Relaxed crystal structures

CuNbO3 (C2), relaxed in r2SCAN:
{"group": "C2", "cell": {"a": 9.525, "b": 8.51, "c": 6.915, "beta": 87.61}, "sites": [["Cu", "2a", 0, 0.16, 0], ["Cu", "2a", 0, 0.477, 0], ["Cu", "4c", 0.2231, -0.0085, 0.2045], ["Nb", "2b", 0, 0.1888, 0.5], ["Nb", "2b", 0, 0.7776, 0.5], ["Nb", "4c", 0.2337, -0.0206, 0.7211], ["O", "4c", 0.1322, -0.0097, 0.4416], ["O", "4c", 0.3111, -0.0168, 0.968], ["O", "4c", 0.0875, 0.154, 0.7568], ["O", "4c", 0.0904, 0.8247, 0.7468], ["O", "4c", 0.1335, 0.3275, 0.395], ["O", "4c", 0.1366, 0.6451, 0.3967]]}

CuGaO2 (P63/mmc), relaxed in r2SCAN:
{"group": "P6_3/mmc", "cell": {"a": 2.966, "c": 11.432}, "sites": [["Ga", "2a", 0, 0, 0], ["Cu", "2c", "1/3", "2/3", 0.25], ["O", "4f", "1/3", "2/3", 0.0881]]}
